Relaxed structures from a DFT study of interstitial O in amorphous InGaZnO4

They can include metastable forms and reference structures, such as a clean host or a free molecule. Learned potentials proposed many of the starting structures, and made any amorphous part.

A periodic cell (Ga24In24O97Zn24), relaxed in r2SCAN:
169
Lattice="12.855 0 0 0 12.855 0 0 0 12.855" pbc="T T T"
O 5.443 7.527 0.107
O 11.271 8.671 0.376
O 8.267 7.488 0.474
O 0.91 7.95 0.49
In 2.947 8.051 0.539
O 3.054 10.114 0.499
Zn 4.785 10.889 0.889
In 7.931 11.578 0.947
O 0.855 4.015 0.996
O 0.218 11.023 1.012
Ga 5.854 0.816 1.112
Zn 8.022 3.395 1.194
Zn 11.235 10.486 1.151
In 5.122 5.781 1.255
Ga 6.632 8.547 1.269
Zn 0.709 0.486 1.495
Ga 10.315 1.022 1.475
In 11.714 4.129 1.505
O 11.191 6.072 1.51
Zn 2.486 3.106 1.556
Zn 12.405 7.482 1.743
O 4.348 1.766 1.784
O 9.919 2.857 1.777
O 6.648 4.584 1.933
Zn 9.426 6.689 1.87
O 7.015 1.936 2.149
O 6.098 12.078 2.053
O 2.245 12.233 2.147
O 3.528 6.931 2.151
O 7.892 9.787 2.174
O 5.242 9.483 2.278
O 11.827 0.525 2.364
O 9.078 12.799 2.364
O 3.767 4.315 2.567
O 6.328 7.103 2.813
In 1.304 10.518 2.789
O 1.593 1.87 2.905
O 10.593 10.531 3.031
In 5.508 3.112 3.075
O 0.272 8.562 3.224
In 3.306 0.687 3.318
O 8.929 5.259 3.27
O 9.972 7.849 3.41
Ga 3.053 5.689 3.487
Ga 9.131 9.457 3.457
Zn 7.947 0.925 3.616
O 11.837 3.806 3.641
Zn 4.677 8.139 3.58
Ga 7.145 5.665 3.689
In 6.219 10.796 3.712
O 1.271 6.051 3.758
O 2.715 9.341 3.818
Zn 10.005 3.023 3.905
Zn 10.983 12.329 3.873
Zn 11.739 9.404 4.223
Ga 1.683 7.867 4.327
In 0.127 1.886 4.4
O 12.829 11.174 4.399
O 4.345 12.037 4.424
O 4.442 2.026 4.607
Ga 0.094 4.925 4.646
O 10.978 1.353 4.731
O 8.349 2.499 4.699
O 6.091 4.463 4.651
In 9.892 6.296 4.84
O 3.578 6.923 4.809
O 8.075 9.874 4.904
O 7.048 12.531 4.891
O 5.375 9.412 5.134
Zn 3.646 10.402 5.182
O 1.076 3.558 5.366
O 7.846 6.697 5.385
O 11.835 6.06 5.534
In 5.322 0.492 5.792
O 0.871 0.622 5.948
Zn 4.81 3.643 5.866
O 10.964 8.874 5.882
O 10.081 11.879 5.935
Ga 0.641 11.695 6.038
O 1.263 8.025 6.106
Zn 8.185 11.516 6.082
In 7.012 8.532 6.191
O 2.256 10.902 6.441
Zn 10.524 0.936 6.567
In 7.857 2.904 6.637
O 3.5 4.742 6.638
O 9.55 4.917 6.551
Zn 12.32 7.68 6.655
Ga 10.75 10.425 6.839
O 5.782 2.29 6.938
Ga 1.918 3.85 7.013
In 4.006 6.747 6.957
Ga 7.966 5.836 7.151
Ga 2.029 9.278 7.216
O 6.046 6.937 7.284
O 8.729 1.15 7.418
O 12.434 10.92 7.401
Zn 11.329 5.195 7.519
O 3.837 8.879 7.52
O 7.165 10.345 7.506
O 4.725 12.639 7.637
O 11.794 1.9 7.662
O 0.612 4.954 7.659
Zn 0.804 1.186 7.884
O 2.46 2.307 7.872
O 7.408 4.326 8.117
O 8.413 7.358 8.117
In 5.14 10.667 8.234
O 11.688 7.006 8.304
O 9.819 10.023 8.353
In 4.422 1.848 8.548
O 1.199 8.96 8.791
O 2.933 6.658 8.928
Ga 8.617 1.088 9.239
Zn 6.732 7.296 9.154
In 10.098 8.01 9.181
Ga 8.248 10.62 9.214
O 0.952 12.539 9.222
Ga 11.46 2.706 9.254
O 11.377 4.546 9.432
In 0.861 5.954 9.423
O 4.001 5.806 9.534
In 12.69 10.521 9.537
Zn 2.728 12.153 9.653
O 6.964 1.665 9.829
O 3.747 10.616 9.761
In 3.003 8.731 9.925
O 6.496 11.18 9.894
O 9.828 2.234 9.968
O 4.796 3.326 9.995
O 8.977 12.258 9.981
O 5.347 8.282 10.086
O 0.071 2.108 10.188
In 6.811 3.836 10.168
O 4.072 0.65 10.254
O 8.292 9.144 10.421
O 1.742 4.477 10.638
O 6.666 5.934 10.614
O 11.339 9.095 10.554
O 11.806 11.997 10.859
In 6.073 0.06 10.963
Ga 0.268 0.433 11.003
Ga 3.486 4.117 11.031
Ga 11.163 5.498 11.045
O 9.742 6.676 11.014
O 12.646 6.617 11.08
Zn 6.335 9.534 11.107
Ga 4.885 6.71 11.204
O 1.013 9.756 11.239
O 3.13 7.443 11.472
Ga 10.122 12.293 11.474
O 1.953 12.452 11.693
Zn 9.746 2.789 11.834
In 0.643 3.241 11.927
Ga 12.665 8.36 11.867
Ga 3.294 0.88 11.996
Zn 8.102 6.002 11.957
O 8.13 3.95 12.063
In 9.561 8.772 12.071
O 11.314 4.011 12.163
O 4.494 5.106 12.217
O 2.866 2.625 12.274
O 10.075 0.961 12.506
Ga 1.567 10.861 12.604
O 7.219 0.419 12.656
O 0.216 1.296 12.682
O 9.675 10.944 12.709
O 4.663 12.741 12.697
O 6.536 10.135 12.851

A periodic cell (Ga24In24O97Zn24), relaxed in HSE06:
169
Lattice="12.855 0 0 0 12.855 0 0 0 12.855" pbc="T T T"
O 5.471 7.517 0.099
O 0.892 7.881 0.443
O 11.271 8.674 0.361
O 8.282 7.494 0.457
In 2.904 8.039 0.499
O 3.039 10.091 0.516
Zn 4.782 10.871 0.881
In 7.92 11.563 0.945
O 0.826 3.981 1.002
O 0.228 10.99 1.035
Ga 5.854 0.802 1.131
Zn 8.008 3.401 1.2
Zn 11.23 10.493 1.151
In 5.127 5.803 1.26
Ga 6.637 8.556 1.255
Zn 0.682 0.486 1.514
Ga 10.271 1.007 1.457
In 11.697 4.133 1.504
Zn 2.462 3.102 1.581
O 11.194 6.066 1.576
Zn 12.409 7.485 1.732
O 4.342 1.75 1.797
O 9.922 2.849 1.777
O 6.616 4.579 1.931
Zn 9.43 6.717 1.876
O 3.512 6.939 2.11
O 7.908 9.771 2.147
O 6.097 12.067 2.064
O 6.99 1.946 2.161
O 2.229 12.24 2.163
O 11.777 0.459 2.299
O 5.264 9.488 2.283
O 9.031 12.804 2.344
O 3.743 4.322 2.572
O 6.299 7.09 2.812
In 1.302 10.53 2.806
O 1.585 1.858 2.945
O 10.58 10.533 3.036
In 5.477 3.119 3.062
O 0.276 8.577 3.214
In 3.306 0.681 3.316
O 8.897 5.29 3.252
Ga 3.024 5.714 3.446
O 9.96 7.862 3.438
Ga 9.117 9.465 3.457
Zn 7.922 0.925 3.616
O 11.856 3.791 3.637
Zn 4.662 8.15 3.561
Ga 7.125 5.663 3.685
O 1.252 6.065 3.747
In 6.2 10.801 3.721
O 2.702 9.349 3.818
Zn 10.06 2.95 3.911
Zn 11.043 12.32 3.866
Zn 11.731 9.403 4.206
Ga 1.669 7.879 4.328
O 12.835 11.186 4.415
O 4.332 12.049 4.431
In 0.186 1.91 4.479
O 4.437 2.026 4.601
O 6.108 4.434 4.642
Ga 0.077 4.941 4.63
O 11.06 1.325 4.735
O 8.407 2.462 4.729
In 9.871 6.277 4.822
O 3.548 6.931 4.779
O 8.036 9.88 4.883
O 7.021 12.534 4.902
O 5.361 9.414 5.133
Zn 3.635 10.408 5.179
O 1.058 3.603 5.406
O 7.838 6.707 5.388
O 11.81 6.057 5.52
In 5.307 0.507 5.787
Zn 4.814 3.644 5.861
O 10.975 8.92 5.877
O 0.917 0.612 5.978
O 10.07 11.886 5.96
O 1.238 8.035 6.101
Zn 8.179 11.51 6.066
Ga 0.645 11.693 6.058
In 6.992 8.535 6.184
O 2.247 10.883 6.444
O 9.542 4.924 6.535
Zn 10.527 0.937 6.569
In 7.846 2.902 6.632
O 3.508 4.759 6.62
Zn 12.288 7.682 6.643
O 5.772 2.29 6.945
In 3.997 6.758 6.908
Ga 10.759 10.443 6.854
Ga 1.929 3.893 7.035
Ga 7.983 5.839 7.14
O 6.016 6.947 7.247
Ga 2.008 9.268 7.221
O 8.741 1.187 7.431
O 12.438 10.931 7.43
Zn 11.316 5.228 7.533
O 3.812 8.852 7.525
O 7.144 10.343 7.505
O 4.719 12.663 7.626
O 11.814 1.891 7.663
O 0.651 5.01 7.707
Zn 0.828 1.19 7.908
O 2.469 2.345 7.884
O 7.405 4.328 8.1
O 8.373 7.353 8.127
In 5.168 10.723 8.236
O 11.6 7.036 8.268
O 9.788 10.022 8.332
In 4.412 1.853 8.557
O 1.237 8.971 8.823
O 3.004 6.608 8.927
Zn 6.674 7.233 9.121
Ga 8.632 1.097 9.245
Ga 11.469 2.697 9.246
In 10.057 8.028 9.174
Ga 8.255 10.636 9.219
O 0.974 12.541 9.243
O 11.357 4.528 9.405
In 0.97 5.932 9.479
O 4.038 5.798 9.555
In 12.703 10.514 9.558
O 3.778 10.604 9.731
Zn 2.743 12.131 9.694
In 3.106 8.695 9.839
O 6.99 1.671 9.853
O 6.511 11.21 9.897
O 9.848 2.229 9.968
O 4.812 3.3 10.023
O 8.992 12.266 9.971
O 5.365 8.269 10.092
O 0.071 2.111 10.198
In 6.817 3.831 10.158
O 4.088 0.648 10.263
O 8.309 9.173 10.433
O 11.326 9.096 10.537
O 6.664 5.908 10.614
O 1.78 4.453 10.689
O 11.806 12.008 10.846
In 6.085 0.079 10.976
Ga 0.279 0.426 10.997
Ga 11.175 5.502 10.992
O 12.653 6.623 11.02
O 9.755 6.679 11
Ga 3.517 4.069 11.089
Zn 6.364 9.538 11.09
Ga 4.894 6.7 11.218
O 0.968 9.775 11.265
O 3.148 7.471 11.44
Ga 10.127 12.296 11.47
O 1.971 12.434 11.702
Zn 9.761 2.806 11.824
Ga 12.652 8.359 11.842
In 0.637 3.227 11.938
Zn 8.119 6.002 11.936
Ga 3.3 0.863 12.008
O 8.135 3.947 12.064
In 9.571 8.777 12.067
O 11.327 4.039 12.151
O 4.489 5.114 12.242
O 2.883 2.604 12.299
O 10.067 0.968 12.489
Ga 1.562 10.854 12.619
O 7.209 0.407 12.672
O 0.257 1.282 12.671
O 9.672 10.953 12.704
O 4.672 12.739 12.703
O 6.526 10.135 12.845

A periodic cell (Ga24In24O97Zn24, charge -1, net moment 1 μB), relaxed in r2SCAN:
169
Lattice="12.855 0 0 0 12.855 0 0 0 12.855" pbc="T T T"
O 5.483 7.48 0.154
O 11.282 8.664 0.339
O 8.279 7.481 0.431
O 0.87 7.769 0.387
In 2.88 7.946 0.428
O 2.993 10.008 0.549
Zn 4.771 10.843 0.856
Ga 5.865 0.885 0.991
O 0.857 3.981 1.003
O 0.211 11.025 1.026
In 7.935 11.543 0.96
Zn 11.236 10.471 1.133
Zn 8.02 3.363 1.208
In 5.158 5.751 1.325
Ga 6.671 8.546 1.262
Zn 0.701 0.451 1.479
Ga 10.324 1.034 1.496
In 11.709 4.136 1.49
O 11.171 6.069 1.494
Zn 2.474 3.051 1.599
Zn 12.382 7.486 1.716
O 4.327 1.721 1.804
O 9.926 2.864 1.767
Zn 9.398 6.66 1.838
O 6.679 4.558 1.972
O 6.136 12.115 2.021
O 7.032 1.903 2.137
O 3.529 6.918 2.089
O 2.283 12.228 2.071
O 5.263 9.483 2.239
O 7.904 9.776 2.179
O 11.846 0.571 2.398
O 9.111 12.787 2.391
O 3.777 4.296 2.544
O 6.346 7.082 2.821
In 1.372 10.517 2.759
O 1.577 1.831 2.914
O 10.588 10.531 3.008
In 5.516 3.061 3.071
O 0.298 8.571 3.16
In 3.301 0.655 3.311
O 8.96 5.227 3.289
O 9.96 7.851 3.332
Ga 3.05 5.682 3.434
Zn 4.671 8.153 3.537
Ga 9.139 9.457 3.475
Zn 7.916 0.899 3.607
O 11.809 3.826 3.616
Ga 7.17 5.643 3.729
O 1.28 6.05 3.673
In 6.198 10.82 3.68
O 2.738 9.332 3.812
Zn 10.886 12.353 3.849
Zn 9.925 3.109 3.905
Zn 11.793 9.454 4.175
In 0.048 1.886 4.346
Ga 1.678 7.863 4.295
O 12.853 11.194 4.329
O 4.326 12.001 4.415
O 4.42 2.005 4.6
O 6.048 4.452 4.625
Ga 0.1 4.94 4.578
O 10.893 1.403 4.712
O 8.275 2.494 4.682
O 3.548 6.929 4.745
In 9.988 6.35 4.781
O 8.084 9.843 4.919
O 7.012 12.526 4.902
O 5.397 9.394 5.068
Zn 3.668 10.352 5.222
O 1.015 3.555 5.338
O 11.962 6.209 5.391
O 7.889 6.666 5.373
In 5.26 0.465 5.799
O 10.977 8.912 5.807
O 0.812 0.658 5.908
Zn 4.78 3.652 5.856
O 10.052 11.888 5.863
Ga 0.607 11.729 5.979
O 1.288 8.085 6.082
Zn 8.154 11.495 6.079
In 6.987 8.492 6.192
O 2.227 10.972 6.375
Zn 10.473 0.942 6.54
O 9.796 4.984 6.451
In 7.723 2.824 6.615
O 3.429 4.728 6.568
Zn 12.339 7.733 6.633
Ga 10.739 10.447 6.782
O 5.68 2.261 6.941
In 3.865 6.779 6.878
Ga 1.875 3.813 6.971
Ga 8.204 5.756 7.063
O 5.879 7.017 7.222
Ga 2.002 9.373 7.2
O 8.677 1.11 7.404
O 3.844 9.051 7.439
O 12.403 10.979 7.362
Zn 11.442 5.21 7.519
O 7.147 10.359 7.489
O 11.76 1.812 7.678
O 0.579 4.857 7.742
O 4.668 12.64 7.656
O 2.419 2.28 7.842
Zn 0.784 1.145 7.866
O 7.414 4.365 7.903
O 8.36 7.315 8.065
O 11.624 7.053 8.226
In 5.126 10.69 8.234
O 9.793 10.034 8.283
In 4.362 1.86 8.568
O 2.829 6.778 8.682
O 1.228 9.135 8.797
Zn 6.649 7.005 9.02
In 10.044 8.025 9.123
Ga 8.577 1.094 9.226
Ga 11.427 2.671 9.234
Ga 8.24 10.636 9.176
O 0.986 12.536 9.241
O 11.227 4.492 9.376
In 1.099 5.941 9.419
In 12.667 10.542 9.53
Zn 2.738 12.038 9.715
O 6.905 1.658 9.773
In 3.13 8.583 9.754
O 4.655 3.504 9.875
O 3.805 10.525 9.859
O 6.49 11.174 9.884
O 9.836 2.14 10.007
O 8.962 12.258 9.958
O 5.423 8.134 10.078
O 0.06 2.122 10.181
O 4.033 0.646 10.27
O 8.321 9.157 10.378
O 11.304 9.087 10.511
O 6.649 5.796 10.627
In 6.578 3.593 10.745
O 1.832 4.472 10.735
O 11.78 12.023 10.826
Ga 11.193 5.494 10.933
O 12.678 6.599 10.932
In 6.045 0.068 10.957
Ga 0.275 0.427 10.981
O 9.773 6.684 10.971
Zn 6.374 9.503 11.037
Ga 3.491 3.934 11.235
Ga 5.058 6.714 11.348
O 0.941 9.736 11.267
O 3.236 7.283 11.372
Ga 10.095 12.319 11.461
O 1.95 12.403 11.712
Zn 9.814 2.788 11.838
Ga 12.637 8.318 11.794
In 0.608 3.23 11.928
Zn 8.178 5.99 11.891
Ga 3.323 0.783 12.049
In 9.572 8.79 12.033
O 8.233 3.973 12.143
O 11.352 4.041 12.127
O 4.611 5.018 12.229
O 5.838 2.208 12.307
O 2.852 2.523 12.35
O 10.107 0.964 12.529
O 7.309 0.299 12.587
Ga 1.548 10.811 12.607
O 0.218 1.274 12.665
O 9.685 10.948 12.698
O 4.669 12.589 12.699
O 6.563 10.063 12.814

A periodic cell (Ga24In24O97Zn24, charge -1, net moment 1 μB), relaxed in HSE06:
169
Lattice="12.855 0 0 0 12.855 0 0 0 12.855" pbc="T T T"
O 5.524 7.461 0.145
O 11.276 8.652 0.324
O 8.299 7.478 0.404
O 0.863 7.74 0.357
In 2.855 7.946 0.402
O 3.015 9.992 0.509
Zn 4.782 10.826 0.835
In 7.927 11.534 0.941
Ga 5.872 0.868 1.013
O 0.829 3.953 1.008
O 0.219 10.983 1.041
Zn 11.228 10.468 1.122
Zn 8.019 3.373 1.246
Ga 6.679 8.556 1.233
In 5.158 5.761 1.318
Zn 0.68 0.454 1.49
Ga 10.288 1.008 1.476
In 11.695 4.13 1.499
Zn 2.454 3.052 1.615
O 11.188 6.057 1.583
Zn 12.401 7.482 1.708
O 4.32 1.706 1.811
O 9.936 2.846 1.779
Zn 9.413 6.698 1.835
O 6.638 4.546 1.973
O 3.523 6.922 2.049
O 6.138 12.098 2.03
O 7.949 9.741 2.095
O 2.251 12.217 2.099
O 7.008 1.907 2.163
O 5.295 9.486 2.241
O 11.805 0.512 2.338
O 9.07 12.78 2.365
O 3.758 4.304 2.549
O 6.311 7.061 2.826
In 1.326 10.53 2.797
O 1.573 1.818 2.94
O 10.577 10.534 3.003
In 5.483 3.062 3.063
O 8.921 5.273 3.246
O 0.289 8.58 3.169
In 3.301 0.644 3.3
Ga 3.037 5.709 3.401
O 9.963 7.877 3.361
Ga 9.118 9.47 3.447
Zn 4.67 8.156 3.52
Zn 7.896 0.881 3.605
O 11.837 3.801 3.623
Ga 7.149 5.638 3.723
O 1.274 6.064 3.66
In 6.165 10.833 3.69
O 2.715 9.336 3.792
Zn 10.966 12.335 3.847
Zn 10.013 2.991 3.925
Zn 11.75 9.427 4.161
Ga 1.667 7.872 4.301
In 0.125 1.906 4.427
O 12.823 11.204 4.362
O 4.308 12.01 4.417
O 4.41 1.999 4.597
O 6.089 4.399 4.629
Ga 0.096 4.956 4.564
O 10.999 1.352 4.731
O 8.361 2.438 4.709
In 9.976 6.32 4.739
O 3.532 6.933 4.729
O 8.021 9.86 4.857
O 6.975 12.532 4.917
O 5.371 9.398 5.06
Zn 3.642 10.353 5.2
O 11.951 6.23 5.341
O 1.023 3.6 5.364
O 7.888 6.682 5.367
In 5.231 0.471 5.801
O 10.984 8.953 5.827
O 0.873 0.645 5.942
Zn 4.789 3.652 5.859
O 10.025 11.89 5.895
Ga 0.601 11.727 6.008
O 1.283 8.082 6.087
Zn 8.135 11.48 6.057
In 6.962 8.496 6.162
O 9.82 5.008 6.43
O 2.207 10.94 6.364
Zn 10.468 0.935 6.555
In 7.709 2.818 6.59
O 3.448 4.74 6.575
Zn 12.315 7.732 6.61
Ga 10.742 10.469 6.808
In 3.867 6.785 6.861
O 5.672 2.247 6.951
Ga 1.891 3.849 6.994
Ga 8.232 5.768 7.038
O 5.863 7.044 7.201
Ga 2.004 9.356 7.212
O 8.681 1.157 7.427
O 3.846 9.056 7.444
O 12.395 11.009 7.399
Zn 11.445 5.231 7.537
O 7.132 10.343 7.475
O 4.656 12.638 7.649
O 11.775 1.808 7.681
O 7.404 4.378 7.827
O 0.599 4.887 7.767
Zn 0.806 1.152 7.896
O 2.43 2.313 7.86
O 8.358 7.292 8.08
O 11.592 7.074 8.206
In 5.132 10.701 8.219
O 9.772 10.028 8.279
In 4.358 1.861 8.579
O 2.836 6.788 8.665
O 1.265 9.167 8.825
Zn 6.64 6.969 8.996
In 10.031 8.031 9.117
Ga 8.575 1.113 9.241
Ga 11.432 2.663 9.232
Ga 8.242 10.641 9.174
O 1.014 12.539 9.266
O 11.224 4.48 9.368
In 1.147 5.935 9.445
In 12.682 10.544 9.55
In 3.181 8.576 9.729
O 6.917 1.665 9.833
Zn 2.76 12.022 9.753
O 4.656 3.486 9.898
O 3.84 10.512 9.851
O 6.499 11.185 9.865
O 8.963 12.268 9.949
O 9.844 2.148 10.007
O 5.44 8.108 10.072
O 0.057 2.124 10.192
O 4.059 0.645 10.279
O 8.329 9.173 10.383
O 11.301 9.088 10.496
O 6.646 5.768 10.621
In 6.569 3.594 10.773
O 1.834 4.468 10.763
O 11.781 12.036 10.811
Ga 11.205 5.497 10.906
O 12.684 6.607 10.897
In 6.056 0.047 10.97
Ga 0.287 0.425 10.98
O 9.787 6.681 10.956
Zn 6.383 9.501 11.011
Ga 3.492 3.926 11.252
O 0.91 9.755 11.291
Ga 5.072 6.709 11.35
O 3.257 7.301 11.361
Ga 10.098 12.32 11.448
O 1.967 12.396 11.727
Zn 9.817 2.801 11.834
Ga 12.627 8.32 11.78
In 0.599 3.224 11.935
Zn 8.192 5.984 11.87
In 9.577 8.793 12.023
Ga 3.33 0.785 12.053
O 11.357 4.063 12.127
O 8.227 3.967 12.159
O 4.601 5.028 12.232
O 5.828 2.261 12.36
O 2.857 2.519 12.359
O 10.094 0.966 12.511
O 7.287 0.29 12.602
Ga 1.555 10.81 12.626
O 0.248 1.268 12.655
O 9.687 10.95 12.679
O 4.675 12.602 12.705
O 6.54 10.067 12.791

A periodic cell (Ga24In24O97Zn24, charge -2), relaxed in r2SCAN:
169
Lattice="12.855 0 0 0 12.855 0 0 0 12.855" pbc="T T T"
O 5.455 7.481 0.145
O 11.273 8.642 0.337
O 8.27 7.466 0.397
O 0.867 7.754 0.363
In 2.871 7.965 0.401
O 2.962 10.014 0.599
Zn 4.778 10.829 0.842
Ga 5.945 0.894 0.905
O 0.826 4.028 1.02
O 0.211 11.034 1.03
In 7.961 11.501 0.973
Zn 11.249 10.46 1.124
Zn 8.094 3.453 1.335
In 5.104 5.756 1.301
Ga 6.662 8.532 1.255
Zn 0.71 0.466 1.482
Ga 10.354 1.022 1.496
In 11.693 4.131 1.521
Zn 2.441 3.063 1.574
O 11.178 6.065 1.59
Zn 12.403 7.474 1.707
O 4.327 1.682 1.764
O 9.956 2.85 1.815
Zn 9.399 6.702 1.796
O 6.622 4.573 1.942
O 7.044 1.94 2.091
O 3.492 6.929 2.08
O 2.259 12.226 2.096
O 6.214 12.16 2.069
O 5.262 9.509 2.23
O 7.921 9.732 2.174
O 11.864 0.587 2.439
O 9.155 12.784 2.422
O 3.748 4.298 2.517
O 6.308 7.104 2.794
In 1.379 10.5 2.751
O 1.597 1.844 2.91
In 5.485 3.051 3.018
O 10.593 10.519 3.007
O 8.894 5.247 3.184
O 0.31 8.565 3.156
In 3.325 0.646 3.281
O 9.973 7.848 3.332
Ga 3.042 5.681 3.428
Zn 4.646 8.176 3.521
Ga 9.145 9.446 3.486
Zn 7.861 0.872 3.552
O 11.803 3.813 3.655
Ga 7.129 5.664 3.69
O 1.276 6.043 3.689
In 6.192 10.831 3.681
O 2.744 9.326 3.828
Zn 10.867 12.348 3.85
Zn 9.99 2.975 3.956
Zn 11.801 9.451 4.169
Ga 1.679 7.858 4.305
O 0.008 11.184 4.337
In 0.09 1.861 4.358
O 4.323 11.993 4.413
O 4.431 2.005 4.575
O 8.283 2.464 4.649
O 6.026 4.452 4.575
Ga 0.109 4.926 4.601
In 9.994 6.266 4.684
O 3.547 6.924 4.739
O 10.945 1.373 4.77
O 8.085 9.85 4.918
O 7.013 12.532 4.916
O 5.399 9.391 5.063
Zn 3.672 10.35 5.241
O 1.043 3.542 5.333
O 7.9 6.678 5.317
O 11.951 6.213 5.361
In 5.255 0.469 5.788
Zn 4.807 3.658 5.846
O 10.995 8.939 5.813
O 0.853 0.651 5.929
O 10.047 11.893 5.879
Ga 0.619 11.727 5.98
O 1.278 8.079 6.089
Zn 8.151 11.496 6.086
In 6.992 8.501 6.194
O 9.809 4.96 6.403
O 2.226 10.953 6.386
Zn 10.502 0.917 6.592
In 7.729 2.815 6.581
O 3.441 4.722 6.555
Zn 12.315 7.722 6.612
Ga 10.756 10.463 6.795
O 5.685 2.257 6.927
In 3.867 6.771 6.872
Ga 1.892 3.805 6.974
Ga 8.219 5.772 6.988
O 5.879 7.025 7.206
Ga 1.988 9.361 7.219
O 8.703 1.144 7.418
O 12.41 11.013 7.381
Zn 11.43 5.191 7.5
O 3.838 9.048 7.451
O 7.141 10.365 7.488
O 4.685 12.642 7.639
O 11.798 1.784 7.716
O 0.577 4.873 7.685
O 2.433 2.28 7.85
O 7.36 4.408 7.765
Zn 0.828 1.111 7.91
O 8.371 7.301 8.04
O 11.631 7.035 8.223
O 9.786 10.035 8.274
In 5.12 10.713 8.255
In 4.389 1.865 8.578
O 2.805 6.767 8.659
O 1.216 9.12 8.819
Zn 6.658 6.913 9
In 10.046 8.033 9.115
Ga 8.578 1.14 9.241
Ga 8.243 10.654 9.177
Ga 11.463 2.655 9.265
O 1.026 12.518 9.297
O 11.28 4.487 9.374
In 1.024 5.991 9.367
In 12.698 10.588 9.555
In 3.156 8.564 9.726
O 6.916 1.7 9.787
O 4.583 3.545 9.855
O 3.814 10.502 9.885
O 6.503 11.178 9.889
Zn 2.772 12.055 9.892
O 8.978 12.282 9.945
O 9.858 2.159 10.025
O 5.449 8.107 10.05
O 0.099 2.12 10.207
O 4.074 0.64 10.251
O 8.334 9.16 10.361
O 11.309 9.11 10.503
O 6.629 5.746 10.631
O 1.743 4.543 10.721
O 11.792 12.066 10.847
Ga 11.188 5.502 10.927
O 12.645 6.64 10.92
O 9.753 6.673 10.948
In 6.119 0.091 10.987
In 6.387 3.501 10.995
Zn 6.375 9.496 11.021
Ga 0.324 0.444 11.056
Ga 3.401 3.992 11.197
Ga 5.069 6.709 11.33
O 0.944 9.802 11.303
O 3.245 7.284 11.356
Ga 10.094 12.338 11.469
Ga 12.639 8.358 11.791
O 2.02 12.531 11.799
Zn 9.763 2.796 11.855
In 0.572 3.255 11.948
Zn 8.162 5.954 11.86
In 9.566 8.796 12.023
Ga 3.617 1.01 12.089
O 11.303 4.069 12.144
O 5.478 2.011 12.197
O 8.167 3.942 12.217
O 4.595 5.009 12.2
O 2.732 2.609 12.336
O 10.107 0.982 12.54
O 7.412 0.204 12.599
Ga 1.586 10.908 12.623
O 0.124 1.312 12.72
O 9.721 10.936 12.692
O 4.704 12.49 12.697
O 6.585 10.012 12.809
